Relaxed structures from a DFT study of an O vacancy in a stack of amorphous SiO2 between Mo(110) electrodes with 1.8 more O per nm²

They can include metastable forms and reference structures, such as a clean host or a free molecule. Learned potentials proposed many of the starting structures, and made any amorphous part.

A periodic cell (Mo80O87Si42), relaxed in r2SCAN:
209
Lattice="10.3305 0 0 -0.961 10.8722 0 0.6395 -0.0669 28.3016" pbc="T T T"
Mo 8.009 2.985 0.023
Mo 5.317 3.729 0.012
Mo 7.443 8.377 0.026
Mo 2.932 1.67 0.102
Mo 0.272 2.391 0.054
Mo 7.682 5.745 0.111
Mo -0.45 10.674 0.093
Mo 3.867 5.425 2.12
Mo 1.22 6.086 2.148
Mo 8.939 6.763 2.149
Mo 0.996 8.819 2.121
Mo 8.667 9.509 2.138
Mo 6.033 10.182 2.131
Mo 3.418 10.825 2.149
Mo 9.382 1.346 2.236
Mo 6.752 2.006 2.152
Mo 4.115 2.719 2.176
Mo 1.458 3.423 2.164
Mo 9.158 4.033 2.204
Mo 6.505 4.746 2.157
Mo 6.25 7.459 2.172
Mo 3.645 8.121 2.166
Mo 1.71 0.672 2.256
Mo 8.193 0.332 4.397
Mo 5.557 0.996 4.387
Mo 2.9 1.677 4.409
Mo 0.25 2.383 4.431
Mo 7.95 3.052 4.414
Mo 5.308 3.714 4.41
Mo 2.663 4.399 4.388
Mo 0.026 5.094 4.424
Mo 7.705 5.753 4.402
Mo 5.058 6.43 4.389
Mo 2.423 7.118 4.376
Mo -0.218 7.794 4.384
Mo 7.468 8.475 4.376
Mo 4.832 9.154 4.382
Mo 2.186 9.83 4.411
Mo -0.458 10.518 4.416
Mo 4.375 -0.015 6.579
Mo 1.457 3.386 6.644
Mo 6.503 4.721 6.618
Mo 3.836 5.439 6.621
Mo 8.895 6.808 6.625
Mo 6.281 7.473 6.571
Mo 3.632 8.115 6.632
Mo 1.009 8.822 6.597
Mo 6.041 10.158 6.617
Mo 1.684 0.691 6.657
Mo 9.385 1.355 6.685
Mo 6.737 2.029 6.669
Mo 4.09 2.712 6.654
Mo 9.133 4.077 6.665
Mo 1.216 6.097 6.667
Mo 8.684 9.515 6.654
Mo 5.582 0.946 8.729
Mo 2.962 1.581 8.743
Mo 7.694 5.877 8.745
Mo 5.139 6.413 8.704
Mo 4.835 9.218 8.719
Mo 2.179 9.854 8.719
Mo 8.245 0.409 8.809
Mo -0.029 5.048 8.78
Mo -0.246 7.844 8.809
Mo 0.173 2.5 8.894
Mo 7.835 3.043 8.868
Mo 5.222 3.868 8.898
Mo 2.584 4.308 8.906
Mo 2.487 7.227 8.899
Mo 7.362 8.522 8.922
Mo -0.408 10.354 8.861
O 1.854 2.675 9.994
O 9.828 0.667 10.336
O 9.342 6.242 10.277
O 6.439 3.16 10.543
O 4.105 6.904 10.479
O 7.065 8.441 10.849
Si 1.189 8.725 10.787
Si 4.247 5.295 10.875
O 2.675 4.972 11.323
Si 9.786 6.498 11.856
O 0.666 7.581 11.853
O 1.724 9.846 11.859
Si 9.794 0.584 11.982
Si 6.512 3.893 12.003
O 5.271 4.934 12.135
O 8.09 4.405 12.235
O 0.22 5.143 12.399
Si 7.613 8.571 12.351
O 8.876 1.79 12.527
O 8.408 9.987 12.472
O 0.908 0.857 12.586
Si 1.773 4.704 12.64
O 8.566 7.257 12.646
O 4.034 9.88 12.994
O 1.976 3.161 13.06
O 6.699 2.878 13.297
Si 8.345 3.114 13.281
Si 2.445 10.094 13.269
O 6.415 8.686 13.443
Si 1.768 1.675 13.658
O 3.092 0.745 13.81
O 2.368 5.596 13.836
Si 5.125 9.397 14.096
O 1.994 9.022 14.421
O 9.22 3.44 14.6
O 5.455 10.766 14.906
O 0.997 1.901 15.081
O 4.41 8.316 15.077
Si 2.364 5.338 15.43
O 5.378 2.424 15.492
Si 2.873 8.321 15.607
Si 0.098 3.127 15.687
O 3.729 4.551 15.796
Si 6.239 1.108 15.934
O 1.05 4.449 15.855
O 2.352 6.841 16.04
O 7.739 1.561 16.309
Si 4.902 3.658 16.434
O 6.216 4.55 16.851
O 2.792 9.273 16.905
O 9.814 2.681 17.14
O 5.542 0.633 17.317
Si 8.72 1.532 17.583
O 5.12 6.845 17.625
O 9.428 0.087 17.704
O 4.303 2.992 17.786
O 0.404 9.68 17.822
Si 6.299 5.714 17.978
Si 1.96 9.985 18.07
O 3.13 0.715 18.209
O 7.845 6.199 18.213
Si 4.545 1.483 18.288
Si 9.387 10.027 18.633
O 8.661 8.614 18.937
O 7.879 1.707 18.987
Si 4.398 6.558 19.094
O 2.802 6.236 19.203
O 0.075 6.643 19.312
Si 8.805 7.034 19.266
O 5.481 5.328 19.38
O 2.49 9.398 19.465
O 5.289 1.524 19.725
O 10.733 -0.021 19.98
Si 6.808 1.039 20.041
O 4.777 7.801 20.018
O 5.836 10.282 20.011
Si 1.476 6.451 20.167
O 8.147 6.77 20.714
Si 5.234 9.059 20.893
Si 2.378 9.181 21.057
O 1.283 5.2 21.161
O 1.804 7.674 21.18
Si -0.155 10.815 21.549
O 7.154 1.485 21.553
O 3.859 9.461 21.682
O 1.297 10.145 21.742
O 6.434 8.556 21.853
Si 7.398 7.253 22.044
O 0.958 1.4 22.224
O 8.959 10.003 22.248
O 6.511 6.067 22.64
Si 1.204 4.738 22.701
O 10.238 3.748 22.789
O 2.521 3.827 23.046
Si 7.46 1.542 23.122
O 8.505 7.644 23.158
Si 10.414 2.219 23.306
O 9.035 1.391 23.411
Si 8.692 9.176 23.608
O 7.113 2.997 23.704
O 1.17 5.913 23.817
O 4.868 4.633 23.851
O 6.65 0.47 24.028
Si 6.014 5.717 24.127
Si 3.541 3.864 24.29
O -0.264 9.376 24.458
O 7.428 9.544 24.568
O 0.69 2.338 24.81
O 3.962 2.411 24.855
O 7.245 5.138 25.035
O 5.486 6.921 25.021
O 2.879 7.237 25.055
Si 6.026 10.178 25.11
Si 7.36 3.549 25.194
O 4.707 9.246 25.222
Si 1.797 5.942 25.356
O 2.884 4.685 25.557
Si 4.271 7.729 25.77
O 8.732 3.089 25.926
O 0.398 4.817 25.945
O 6.163 2.972 26.144
Si 10.439 3.184 26.101
Si 10.012 9.359 26.051
Si 4.588 2.34 26.376
O 9.308 7.994 26.591
O 6.259 10.698 26.675
O 9.247 10.659 26.671
O 1.121 9.394 26.869
O 1.55 6.551 26.954
Mo 3.392 4.185 28.128
Mo 8.812 0.263 28.195
Mo 0.637 5.008 28.157
Mo 5.661 6.406 28.22
Mo 3.182 7.045 28.247
Mo 0.332 7.644 28.247
Mo 5.441 9.033 28.236
Mo 6.129 0.852 28.277
Mo 2.808 9.71 28.28

A periodic cell (Mo80O87Si42), relaxed in r2SCAN:
209
Lattice="10.3305 0 0 -0.961 10.8722 0 0.6395 -0.0669 28.3016" pbc="T T T"
Mo 0.271 2.468 0.02
Mo 8.037 3.046 0.021
Mo 5.334 3.73 0.042
Mo 2.815 4.313 0.008
Mo 5.093 6.513 0.036
Mo -0.264 7.723 0.008
Mo -0.444 10.764 0.045
Mo 2.972 1.705 0.093
Mo 7.446 8.412 0.067
Mo 7.726 5.766 0.154
Mo 1.03 8.85 2.12
Mo 8.704 9.531 2.146
Mo 6.051 10.213 2.139
Mo 3.44 10.853 2.15
Mo 1.731 0.71 2.248
Mo 9.398 1.37 2.218
Mo 6.777 2.035 2.17
Mo 4.158 2.721 2.227
Mo 1.479 3.424 2.205
Mo 9.17 4.072 2.235
Mo 6.532 4.764 2.197
Mo 3.889 5.447 2.184
Mo 1.244 6.114 2.231
Mo 8.957 6.801 2.196
Mo 6.269 7.488 2.21
Mo 3.656 8.152 2.208
Mo 8.219 0.359 4.414
Mo 5.585 1.014 4.411
Mo 2.92 1.695 4.428
Mo 7.98 3.067 4.438
Mo 5.332 3.732 4.445
Mo 2.691 4.419 4.432
Mo 7.731 5.78 4.437
Mo 5.084 6.455 4.43
Mo 2.449 7.153 4.415
Mo -0.194 7.827 4.416
Mo 7.491 8.51 4.398
Mo 4.857 9.178 4.405
Mo 2.207 9.86 4.426
Mo -0.433 10.546 4.42
Mo 0.275 2.406 4.453
Mo 0.049 5.118 4.461
Mo 4.395 0.007 6.599
Mo 6.526 4.745 6.648
Mo 6.302 7.5 6.604
Mo 1.027 8.854 6.622
Mo 6.062 10.182 6.639
Mo 1.703 0.713 6.678
Mo 9.409 1.374 6.705
Mo 6.762 2.048 6.695
Mo 4.114 2.728 6.68
Mo 1.477 3.406 6.672
Mo 9.153 4.098 6.7
Mo 3.858 5.46 6.657
Mo 1.239 6.118 6.702
Mo 8.918 6.835 6.654
Mo 3.651 8.14 6.658
Mo 8.707 9.541 6.673
Mo 5.16 6.44 8.737
Mo 4.858 9.247 8.744
Mo 2.202 9.875 8.742
Mo 8.266 0.427 8.834
Mo 5.605 0.98 8.755
Mo 2.987 1.603 8.768
Mo -0.011 5.072 8.808
Mo 7.709 5.901 8.774
Mo -0.231 7.871 8.835
Mo 0.197 2.516 8.923
Mo 7.857 3.062 8.896
Mo 5.245 3.889 8.929
Mo 2.607 4.324 8.94
Mo 2.507 7.251 8.927
Mo 7.382 8.551 8.945
Mo -0.39 10.384 8.887
O 1.876 2.691 10.024
O 9.356 6.273 10.3
O 9.851 0.7 10.365
O 4.114 6.92 10.512
O 6.463 3.192 10.576
Si 1.212 8.754 10.813
Si 4.254 5.311 10.905
O 7.056 8.449 10.868
O 2.679 4.98 11.343
Si 9.796 6.534 11.88
O 0.676 7.616 11.879
O 1.755 9.874 11.881
Si 9.791 0.612 12.011
Si 6.522 3.92 12.039
O 5.271 4.95 12.169
O 8.092 4.447 12.282
O 0.223 5.175 12.42
Si 7.6 8.591 12.371
O 8.903 1.846 12.543
O 8.36 10.026 12.487
O 0.901 0.833 12.647
Si 1.768 4.714 12.657
O 8.576 7.294 12.666
O 4.048 9.927 13.043
O 1.937 3.165 13.069
O 6.712 2.9 13.329
Si 8.355 3.15 13.318
Si 2.455 10.129 13.302
O 6.405 8.682 13.468
Si 1.756 1.686 13.695
O 3.095 0.778 13.841
O 2.375 5.592 13.854
Si 5.132 9.41 14.137
O 1.991 9.057 14.449
O 9.223 3.463 14.645
O 5.498 10.755 14.97
O 0.995 1.919 15.123
O 4.398 8.336 15.105
Si 2.376 5.343 15.45
O 5.363 2.383 15.505
Si 2.862 8.34 15.632
Si 0.099 3.146 15.734
O 3.747 4.554 15.801
O 1.063 4.461 15.892
Si 6.249 1.099 15.988
O 2.352 6.852 16.044
O 7.735 1.582 16.378
Si 4.904 3.635 16.433
O 6.253 4.484 16.832
O 2.771 9.268 16.95
O 9.811 2.708 17.189
O 5.545 0.637 17.374
O 5.201 6.821 17.46
Si 8.705 1.581 17.662
O 9.395 0.136 17.841
O 4.286 2.991 17.787
O 0.358 9.754 17.791
Si 6.355 5.7 17.899
O 7.897 6.18 18.141
Si 1.916 9.988 18.098
O 3.138 0.705 18.273
Si 4.538 1.496 18.328
Si 9.379 10.031 18.69
O 2.847 6.221 18.948
Si 4.432 6.598 18.912
O 8.667 8.596 18.922
O 7.852 1.786 19.056
O 0.114 6.632 19.18
Si 8.844 7.011 19.206
O 5.516 5.401 19.308
O 2.326 9.346 19.503
O 5.266 1.592 19.77
O 4.732 7.907 19.768
Si 1.537 6.311 19.947
O 5.782 10.344 20.025
Si 6.778 1.097 20.097
O 9.81 10.751 20.087
O 1.35 4.907 20.722
O 8.228 6.714 20.669
Si 5.195 9.045 20.794
O 1.926 7.4 21.085
Si 2.333 8.969 21.063
O 7.115 1.496 21.622
O 3.82 9.324 21.643
O 6.412 8.479 21.688
Si -0.191 10.575 21.671
Si 7.352 7.172 21.937
O 1.188 9.761 21.861
Si 1.244 4.386 22.242
O 8.821 9.838 22.261
O 10.257 3.435 22.387
O 6.372 6.012 22.423
O 1.008 1.07 22.493
O 2.534 3.44 22.621
Si 7.424 1.496 23.194
O 8.347 7.505 23.173
Si 10.37 2.086 23.293
O 1.183 5.621 23.291
O 4.868 4.328 23.403
O 8.995 1.261 23.468
Si 8.528 9.037 23.636
O 7.179 2.975 23.765
Si 5.724 5.618 23.838
Si 3.53 3.599 23.886
O 6.555 0.431 24.059
O 9.907 9.258 24.475
O 4.836 6.724 24.566
O 7.237 9.4 24.56
O 3.959 2.283 24.738
O 0.533 2.567 24.768
Si 1.695 5.708 24.85
O 6.902 5.233 24.915
O 2.836 4.566 24.964
O 2.344 7.196 25.079
O 4.516 9.119 25.14
Si 5.84 10.067 25.093
Si 7.244 3.691 25.193
Si 3.919 7.612 25.616
O 0.387 5.109 25.706
O 8.657 3.463 25.972
O 6.075 3.039 26.139
Si 10.372 3.479 26.058
Si 9.985 9.33 26.063
Si 4.495 2.375 26.3
O 9.337 7.969 26.687
O 6.082 10.573 26.661
O 9.209 10.638 26.657
O 1.106 9.444 26.844
O 2.403 5.546 27.211
Mo 8.853 0.304 28.232
Mo 3.273 7.107 28.199
Mo 6.138 0.904 28.273
Mo 0.735 5.129 28.29
Mo 5.51 9.089 28.252
Mo 2.838 9.68 28.27

A periodic cell (Mo80O87Si42), relaxed in r2SCAN:
209
Lattice="10.3305 0 0 -0.961 10.8722 0 0.6395 -0.0669 28.3016" pbc="T T T"
Mo 7.983 3.019 0.017
Mo 5.275 3.726 0.025
Mo 2.747 4.266 0.004
Mo -0.358 7.685 0.011
Mo 7.367 8.385 0.041
Mo 2.135 9.77 0.012
Mo 2.923 1.704 0.062
Mo 0.22 2.406 0.057
Mo 7.634 5.747 0.134
Mo -0.469 10.723 0.063
Mo 0.974 8.839 2.134
Mo 8.653 9.522 2.137
Mo 6.008 10.198 2.127
Mo 3.4 10.835 2.143
Mo 9.362 1.354 2.226
Mo 6.736 2.019 2.154
Mo 4.109 2.705 2.215
Mo 1.433 3.417 2.188
Mo 9.122 4.065 2.217
Mo 6.468 4.762 2.167
Mo 3.837 5.43 2.154
Mo 1.206 6.111 2.184
Mo 8.9 6.785 2.182
Mo 6.213 7.476 2.177
Mo 3.614 8.133 2.167
Mo 1.69 0.694 2.254
Mo 8.172 0.344 4.401
Mo 5.54 0.999 4.399
Mo 2.877 1.683 4.416
Mo 0.227 2.395 4.44
Mo 7.928 3.057 4.424
Mo 5.288 3.717 4.426
Mo 2.645 4.411 4.407
Mo 0.001 5.104 4.447
Mo 7.681 5.763 4.416
Mo 5.037 6.445 4.403
Mo 2.403 7.135 4.394
Mo -0.24 7.808 4.396
Mo 7.443 8.494 4.381
Mo 4.812 9.165 4.385
Mo 2.165 9.842 4.412
Mo -0.482 10.531 4.417
Mo 4.357 -0.003 6.585
Mo 6.486 4.736 6.631
Mo 3.817 5.448 6.635
Mo 8.874 6.826 6.64
Mo 6.261 7.487 6.579
Mo 3.612 8.128 6.641
Mo 0.988 8.84 6.608
Mo 6.024 10.169 6.624
Mo 1.663 0.703 6.665
Mo 9.367 1.364 6.696
Mo 6.721 2.038 6.677
Mo 4.072 2.723 6.664
Mo 1.439 3.395 6.664
Mo 9.112 4.088 6.681
Mo 1.199 6.106 6.684
Mo 8.664 9.528 6.66
Mo 5.557 0.963 8.731
Mo 5.125 6.432 8.715
Mo 4.816 9.226 8.727
Mo 2.157 9.86 8.724
Mo 8.226 0.422 8.822
Mo 2.945 1.591 8.757
Mo -0.048 5.061 8.793
Mo 7.675 5.895 8.756
Mo -0.264 7.86 8.82
Mo 0.159 2.513 8.908
Mo 7.818 3.047 8.879
Mo 5.208 3.879 8.914
Mo 2.574 4.315 8.924
Mo 2.471 7.238 8.909
Mo 7.344 8.54 8.936
Mo -0.427 10.368 8.879
O 1.838 2.687 10.011
O 9.331 6.257 10.291
O 9.809 0.687 10.353
O 4.09 6.922 10.49
O 6.444 3.201 10.562
Si 1.187 8.762 10.802
Si 4.241 5.314 10.89
O 7.071 8.464 10.862
O 2.671 4.984 11.337
O 0.664 7.601 11.849
Si 9.784 6.518 11.867
O 1.727 9.861 11.892
Si 9.785 0.612 12
Si 6.514 3.93 12.023
O 5.269 4.968 12.15
O 8.092 4.441 12.258
O 0.223 5.168 12.418
Si 7.614 8.593 12.367
O 8.876 1.824 12.55
O 8.396 10.016 12.494
O 0.904 0.88 12.594
Si 1.773 4.723 12.66
O 8.572 7.284 12.661
O 4.037 9.916 13.031
O 1.97 3.18 13.082
O 6.698 2.917 13.318
Si 8.344 3.149 13.304
Si 2.445 10.114 13.302
O 6.412 8.696 13.452
Si 1.756 1.692 13.677
O 3.079 0.763 13.839
O 2.376 5.612 13.852
Si 5.131 9.408 14.119
O 1.999 9.039 14.453
O 9.219 3.474 14.625
O 5.484 10.759 14.948
O 0.979 1.917 15.096
O 4.416 8.319 15.086
Si 2.381 5.347 15.446
O 5.378 2.401 15.503
Si 2.886 8.332 15.63
Si 0.097 3.153 15.709
O 3.746 4.55 15.802
O 1.064 4.463 15.872
Si 6.261 1.107 15.967
O 2.371 6.849 16.061
O 7.755 1.579 16.338
Si 4.925 3.655 16.431
O 6.26 4.532 16.812
O 2.825 9.284 16.931
O 9.818 2.717 17.167
O 5.577 0.646 17.362
Si 8.731 1.565 17.618
O 5.19 6.836 17.554
O 9.449 0.128 17.751
O 4.347 3.015 17.804
O 0.43 9.745 17.796
Si 6.365 5.708 17.924
Si 1.984 10.015 18.08
O 3.165 0.742 18.229
O 7.914 6.179 18.154
Si 4.578 1.508 18.32
Si 9.418 10.037 18.634
O 8.712 8.599 18.843
O 7.889 1.736 19.023
Si 4.457 6.558 19.019
O 2.868 6.204 19.113
O 0.156 6.626 19.207
Si 8.889 7.026 19.182
O 5.553 5.349 19.335
O 2.468 9.418 19.484
O 5.308 1.551 19.764
O 4.787 7.831 19.918
O 5.841 10.295 20.014
O 9.793 10.78 20.032
Si 6.824 1.05 20.072
Si 1.54 6.389 20.077
O 8.291 6.799 20.656
Si 5.249 9.041 20.855
O 1.334 5.101 21.022
O 1.869 7.582 21.125
Si 2.389 9.111 21.061
O 7.174 1.455 21.594
Si -0.157 10.706 21.608
O 3.876 9.399 21.674
O 6.461 8.501 21.78
O 1.284 10.008 21.802
Si 7.435 7.202 21.945
O 0.963 1.264 22.331
O 8.935 9.897 22.276
O 6.536 5.952 22.362
Si 1.305 4.575 22.548
O 10.275 3.668 22.689
O 2.534 3.501 22.763
Si 7.464 1.467 23.168
O 8.446 7.537 23.165
Si 10.404 2.176 23.326
O 4.93 4.322 23.342
O 9.037 1.327 23.465
Si 8.664 9.061 23.63
O 1.46 5.724 23.68
O 7.121 2.912 23.762
Si 5.857 5.566 23.759
Si 3.643 3.571 23.928
O 6.641 0.356 24.023
O 5.021 6.753 24.419
O 10.039 9.253 24.48
O 7.413 9.438 24.605
O 4.076 2.193 24.678
O 0.617 2.424 24.843
O 6.996 5.182 24.875
Si 6.012 10.084 25.127
Si 7.261 3.631 25.183
O 3.102 4.468 25.153
Si 1.964 5.63 25.3
O 4.747 9.076 25.29
O 2.698 7.162 25.471
Si 4.344 7.503 25.708
O 0.45 4.955 25.83
O 8.669 3.334 25.939
O 6.052 3.073 26.139
Si 10.381 3.332 26.101
Si 9.994 9.308 26.071
Si 4.532 2.268 26.269
O 9.299 7.957 26.663
O 9.214 10.614 26.663
O 6.206 10.677 26.67
O 1.097 9.385 26.884
O 2.307 5.485 27.146
Mo 8.784 0.27 28.195
Mo 5.6 6.477 28.192
Mo 3.088 7.052 28.222
Mo 5.436 9.029 28.186
Mo 6.105 0.883 28.281
Mo 0.607 5.079 28.253

A periodic cell (Mo80O87Si42), relaxed in r2SCAN:
209
Lattice="10.3305 0 0 -0.961 10.8722 0 0.6395 -0.0669 28.3016" pbc="T T T"
Mo 2.414 6.97 0.032
Mo 2.128 9.775 0.044
Mo 2.923 1.619 0.118
Mo 0.24 2.31 0.109
Mo 7.967 2.994 0.073
Mo 5.273 3.719 0.054
Mo 7.648 5.698 0.137
Mo 7.371 8.424 0.053
Mo -0.457 10.631 0.121
Mo 6.729 1.956 2.144
Mo 8.924 6.707 2.148
Mo 0.969 8.776 2.15
Mo 9.35 1.294 2.238
Mo 4.094 2.658 2.201
Mo 1.418 3.391 2.181
Mo 9.135 4.009 2.212
Mo 6.471 4.71 2.18
Mo 3.846 5.359 2.177
Mo 1.206 6.07 2.171
Mo 6.225 7.421 2.192
Mo 3.621 8.078 2.168
Mo 8.644 9.46 2.151
Mo 5.989 10.142 2.165
Mo 3.383 10.785 2.191
Mo 1.682 0.628 2.288
Mo 8.167 0.288 4.405
Mo 5.529 0.952 4.404
Mo 2.872 1.643 4.431
Mo 0.225 2.344 4.446
Mo 7.923 3.002 4.426
Mo 5.29 3.666 4.429
Mo 2.638 4.359 4.401
Mo -0.005 5.048 4.447
Mo 7.684 5.707 4.417
Mo 5.032 6.394 4.408
Mo 2.396 7.073 4.399
Mo -0.243 7.751 4.4
Mo 7.448 8.429 4.389
Mo 4.812 9.106 4.397
Mo 2.169 9.786 4.421
Mo -0.485 10.477 4.433
Mo 6.479 4.68 6.629
Mo 3.811 5.395 6.636
Mo 8.869 6.767 6.642
Mo 6.259 7.431 6.584
Mo 0.985 8.78 6.614
Mo 6.022 10.118 6.63
Mo 3.394 10.816 6.593
Mo 1.664 0.649 6.67
Mo 9.364 1.316 6.701
Mo 6.718 1.989 6.68
Mo 4.067 2.671 6.668
Mo 1.432 3.342 6.67
Mo 9.111 4.039 6.677
Mo 1.195 6.054 6.681
Mo 3.609 8.078 6.654
Mo 8.659 9.475 6.665
Mo 5.56 0.902 8.739
Mo 5.122 6.374 8.718
Mo 4.811 9.173 8.737
Mo 2.157 9.817 8.735
Mo 8.224 0.378 8.824
Mo 2.946 1.541 8.763
Mo -0.053 5.011 8.797
Mo 7.677 5.839 8.756
Mo -0.261 7.811 8.816
Mo 0.157 2.472 8.906
Mo 7.814 2.996 8.882
Mo 5.2 3.834 8.917
Mo 2.571 4.27 8.92
Mo 2.469 7.188 8.914
Mo 7.344 8.482 8.925
Mo -0.426 10.315 8.88
O 1.835 2.635 10.01
O 9.811 0.63 10.349
O 9.318 6.214 10.287
O 4.092 6.877 10.491
O 6.429 3.142 10.556
Si 1.16 8.714 10.799
Si 4.233 5.266 10.888
O 7.061 8.438 10.855
O 2.658 4.945 11.324
Si 9.766 6.475 11.863
O 0.649 7.555 11.855
O 1.687 9.831 11.877
Si 9.786 0.568 11.995
Si 6.501 3.877 12.013
O 8.076 4.401 12.239
O 5.253 4.91 12.152
O 0.204 5.121 12.408
Si 7.605 8.56 12.358
O 8.873 1.785 12.527
O 8.403 9.973 12.497
O 0.898 0.851 12.6
Si 1.759 4.691 12.647
O 8.552 7.242 12.655
O 4.011 9.867 12.985
O 1.969 3.153 13.08
O 6.701 2.862 13.302
Si 8.344 3.109 13.28
Si 2.425 10.083 13.276
O 6.398 8.675 13.438
Si 1.756 1.666 13.674
O 3.08 0.734 13.824
O 2.356 5.598 13.83
Si 5.112 9.397 14.083
O 1.982 9.014 14.431
O 9.221 3.445 14.595
O 5.451 10.78 14.867
O 0.982 1.895 15.096
O 4.407 8.323 15.076
Si 2.363 5.339 15.424
O 5.395 2.447 15.477
Si 2.872 8.317 15.61
Si 0.091 3.135 15.689
O 3.734 4.558 15.78
Si 6.247 1.118 15.9
O 1.053 4.449 15.853
O 2.355 6.837 16.043
O 7.75 1.55 16.285
Si 4.926 3.687 16.413
O 6.23 4.598 16.816
O 2.796 9.263 16.91
O 9.792 2.715 17.143
O 5.541 0.637 17.276
Si 8.713 1.55 17.573
O 5.119 6.879 17.611
O 9.464 0.129 17.703
O 4.354 3.028 17.779
Si 6.312 5.756 17.949
O 0.431 9.682 17.864
Si 1.983 10.033 18.047
O 3.104 0.775 18.083
Si 4.539 1.497 18.233
O 7.859 6.246 18.167
Si 9.405 10.065 18.643
O 8.664 8.655 18.906
O 7.844 1.711 18.962
Si 4.416 6.588 19.089
O 2.82 6.272 19.233
O 0.114 6.683 19.238
Si 8.842 7.074 19.204
O 5.51 5.364 19.36
O 2.597 9.569 19.456
O 5.245 1.467 19.685
O 10.737 0.017 19.993
Si 6.776 1.043 20.021
O 4.786 7.833 20.009
O 5.89 10.288 20.057
Si 1.477 6.545 20.157
O 8.243 6.804 20.665
Si 5.273 9.056 20.917
Si 2.423 9.307 21.035
O 1.756 7.833 21.102
O 1.257 5.367 21.236
Si 0.861 0.057 21.549
O 7.051 1.563 21.519
O 3.9 9.475 21.706
O 1.385 10.322 21.722
O 6.462 8.487 21.855
Si 7.492 7.234 22.006
O 0.942 1.548 22.168
O 9.085 10.077 22.316
O 6.745 5.923 22.541
Si 1.243 4.889 22.775
O 10.281 3.908 22.919
O 2.55 3.946 23.035
Si 7.394 1.507 23.078
O 8.585 7.67 23.117
O 8.986 1.534 23.269
Si 10.388 2.321 23.283
Si 8.836 9.173 23.622
O 6.904 2.846 23.812
O 4.906 4.738 23.815
O 6.725 0.255 23.872
O 1.33 6.106 23.883
Si 6.173 5.699 24.023
Si 3.587 3.957 24.264
O -0.118 9.26 24.489
O 7.644 9.599 24.64
O 5.785 7.095 24.692
O 0.607 2.249 24.808
O 3.925 2.495 24.847
O 7.284 5.046 25.024
O 3.295 7.436 25.14
Si 6.282 10.305 25.186
Si 7.272 3.456 25.253
Si 2.179 6.259 25.277
O 2.94 4.82 25.504
O 5.154 9.262 25.776
Si 4.781 7.622 25.879
O 8.613 2.917 25.973
Si 10.317 2.986 26.146
O 0.223 4.606 26.065
Si 10.033 9.327 26.074
O 6.024 3.066 26.226
Si 4.481 2.343 26.394
O 7.465 0.415 26.469
O 9.265 8.008 26.649
O 9.312 10.666 26.654
O 1.53 6.596 26.76
O 1.126 9.329 26.925
Mo 0.581 4.986 27.974
Mo 8.78 0.155 28.156
Mo 5.594 6.373 28.203
Mo 0.32 7.571 28.233
Mo 6.171 0.8 28.252
Mo 3.303 4.18 28.253
Mo 5.407 8.994 28.259
